Relaxed crystal structures

NaCuTe (P4/nmm), relaxed in r2SCAN+rVV10:
{"group": "P4/nmm", "origin": 2, "cell": {"a": 4.332, "c": 7.057}, "sites": [["Na", "2c", 0.25, 0.25, 0.3265], ["Cu", "2a", 0.75, 0.25, 0], ["Te", "2c", 0.25, 0.25, 0.7759]]}

KCu3Te2 (C2/m), relaxed in r2SCAN+rVV10:
{"group": "C2/m", "cell": {"a": 16.132, "b": 4.223, "c": 8.635, "beta": 111.53}, "sites": [["K", "4i", 0.1352, 0, 0.0482], ["Cu", "4i", 0.0592, 0, 0.4219], ["Cu", "4i", 0.3046, 0, 0.5285], ["Cu", "4i", 0.4186, 0, 0.4015], ["Te", "4i", 0.2002, 0, 0.6919], ["Te", "4i", 0.4773, 0, 0.7627]]}
